Relaxed surfaces of Ni2InO4 (Fd-3m)

Miller indices refer to the conventional cell with roughly a = 8.5 Å. A slab's termination, or an adsorbate's site, needn't be the most stable one. Unless it was free, the lattice is the bulk crystal's, which may come from another functional.

A (100) slab (4 In, 8 Ni and 16 O atoms, net moment 10 μB), relaxed in RPBE with the first 14 atoms held:
28
Lattice="6.1274 0 0 0 6.1274 0 0 0 22.0559" pbc="T T F"
O 1.532 1.721 9.336
O 1.532 4.407 9.336
Ni 0 3.064 9.47
Ni 3.064 3.064 9.47
O 4.596 1.721 9.603
O 4.596 4.407 9.603
In 1.532 0 10.553
O 3.253 3.064 11.503
O 5.939 3.064 11.503
Ni 4.596 1.532 11.636
Ni 4.596 4.596 11.636
O 3.253 0 11.77
O 5.939 0 11.77
In 1.532 3.064 12.72
O 0.313 0 7.214
O 2.747 0 7.212
Ni 1.529 1.549 7.385
Ni 1.529 4.578 7.385
O 0.304 3.064 7.486
O 2.751 3.064 7.482
In 4.593 0.001 8.233
Ni 0.021 0 13.733
Ni 3.047 0 13.734
O 4.601 1.298 13.709
O 4.602 4.829 13.707
O 1.53 1.259 13.883
O 1.53 4.867 13.883
In 4.603 3.063 15.206

A (100) slab (4 In, 8 Ni and 16 O atoms, net moment 10 μB), relaxed in RPBE with the first 14 atoms held:
28
Lattice="6.1274 0 0 0 6.1274 0 0 0 22.0559" pbc="T T F"
O 0.313 0 5.964
O 2.747 0 5.962
Ni 1.529 1.549 6.135
Ni 1.529 4.578 6.135
O 0.304 3.064 6.236
O 2.751 3.064 6.232
In 4.593 0.001 6.983
O 1.532 1.721 8.086
O 1.532 4.407 8.086
Ni 0 3.064 8.22
Ni 3.064 3.064 8.22
O 4.596 1.721 8.353
O 4.596 4.407 8.353
In 1.532 0 9.303
O 3.244 3.062 10.241
O 5.935 3.063 10.209
O 3.294 0 10.422
Ni 4.597 1.532 10.367
Ni 4.596 4.594 10.367
O 5.891 6.126 10.4
In 1.513 3.061 11.519
O 4.644 1.31 12.385
O 4.643 4.813 12.383
Ni 0.006 6.125 12.412
Ni 3.043 6.125 12.416
O 1.491 1.246 12.592
O 1.49 4.875 12.593
In 4.664 3.061 13.903

A (100) slab (4 In, 8 Ni and 16 O atoms, net moment 10 μB), relaxed in RPBE with the first 14 atoms held:
28
Lattice="6.1274 0 0 0 6.1274 0 0 0 22.0559" pbc="T T F"
In 4.603 3.063 5.6
O 1.53 1.259 6.923
O 1.53 4.867 6.923
Ni 0.021 0 7.073
Ni 3.047 0 7.072
O 4.601 1.298 7.097
O 4.602 4.829 7.099
In 1.532 3.064 8.086
O 3.253 0 9.036
O 5.939 0 9.036
Ni 4.596 1.532 9.17
Ni 4.596 4.596 9.17
O 3.253 3.064 9.303
O 5.939 3.064 9.303
In 1.532 0 10.175
O 4.595 1.735 11.246
O 4.595 4.393 11.245
O 1.531 1.776 11.258
Ni 3.065 3.064 11.293
Ni 6.125 3.064 11.293
O 1.531 4.352 11.258
In 4.595 0 12.539
O 0.306 3.064 13.198
O 2.756 3.064 13.198
Ni 1.531 1.549 13.276
Ni 1.531 4.579 13.276
O 0.335 0 13.469
O 2.728 0 13.469

A (100) slab with O added as an adsorbate (4 In, 8 Ni and 17 O atoms, net moment 6.1 μB), relaxed in RPBE with the first 14 atoms held:
29
Lattice="6.1274 0 0 0 6.1274 0 0 0 22.0559" pbc="T T F"
O 0.313 0 5.964
O 2.747 0 5.962
Ni 1.529 1.549 6.135
Ni 1.529 4.578 6.135
O 0.304 3.064 6.236
O 2.751 3.064 6.232
In 4.593 0.001 6.983
O 1.532 1.721 8.086
O 1.532 4.407 8.086
Ni 0 3.064 8.22
Ni 3.064 3.064 8.22
O 4.596 1.721 8.353
O 4.596 4.407 8.353
In 1.532 0 9.303
O 0.042 3.032 10.034
O 3.273 3.047 10.094
Ni 4.135 1.385 10.151
O 5.492 0.084 10.333
Ni 4.866 4.429 10.319
O 1.668 5.435 11.419
In 1.548 3.154 11.691
O 3.264 1.3 11.79
O 5.568 4.247 12.084
Ni 6.1 6.034 12.386
Ni 3.187 5.731 12.505
O 0.413 1.699 12.803
In 4.571 2.491 13.109
O 2.961 3.914 13.164
O 4.638 0.134 13.502

A (100) slab with O added as an adsorbate (4 In, 8 Ni and 17 O atoms, net moment 5.1 μB), relaxed in RPBE with the first 14 atoms held:
29
Lattice="6.1274 0 0 0 6.1274 0 0 0 22.0559" pbc="T T F"
O 0.313 0 5.964
O 2.747 0 5.962
Ni 1.529 1.549 6.135
Ni 1.529 4.578 6.135
O 0.304 3.064 6.236
O 2.751 3.064 6.232
In 4.593 0.001 6.983
O 1.532 1.721 8.086
O 1.532 4.407 8.086
Ni 0 3.064 8.22
Ni 3.064 3.064 8.22
O 4.596 1.721 8.353
O 4.596 4.407 8.353
In 1.532 0 9.303
O 5.972 2.927 10.107
O 3.38 3.046 10.23
Ni 4.65 1.539 10.298
Ni 4.598 4.561 10.267
O 5.795 6.105 10.337
O 3.2 0.372 10.771
O 4.249 4.488 12.105
In 2.513 2.917 12.214
Ni 4.194 0.09 12.673
O 0.889 1.767 12.974
O 1.358 4.39 13.219
Ni 0.967 0.011 13.326
O 4.043 1.903 13.251
In 5.603 3.369 13.397
O 5.354 5.725 13.976

A (100) slab (4 In, 8 Ni and 16 O atoms, net moment 6 μB), relaxed in RPBE with the first 14 atoms held:
28
Lattice="6.1274 0 0 0 6.1274 0 0 0 22.0559" pbc="T T F"
O 0.313 0 5.964
O 2.747 0 5.962
Ni 1.529 1.549 6.135
Ni 1.529 4.578 6.135
O 0.304 3.064 6.236
O 2.751 3.064 6.232
In 4.593 0.001 6.983
O 1.532 1.721 8.086
O 1.532 4.407 8.086
Ni 0 3.064 8.22
Ni 3.064 3.064 8.22
O 4.596 1.721 8.353
O 4.596 4.407 8.353
In 1.532 0 9.303
O 3.297 3.043 10.139
O 0.012 3.069 10.06
Ni 4.327 1.428 10.202
O 5.677 0.078 10.38
Ni 4.813 4.477 10.426
In 1.596 3.033 11.511
O 1.956 5.22 11.808
O 3.633 1.448 11.945
O 5.718 4.106 12.387
Ni 3.492 5.899 12.636
Ni 0.318 5.83 12.681
O 0.94 1.526 12.895
In 5.145 2.281 13.348
O 4.927 0.089 13.697
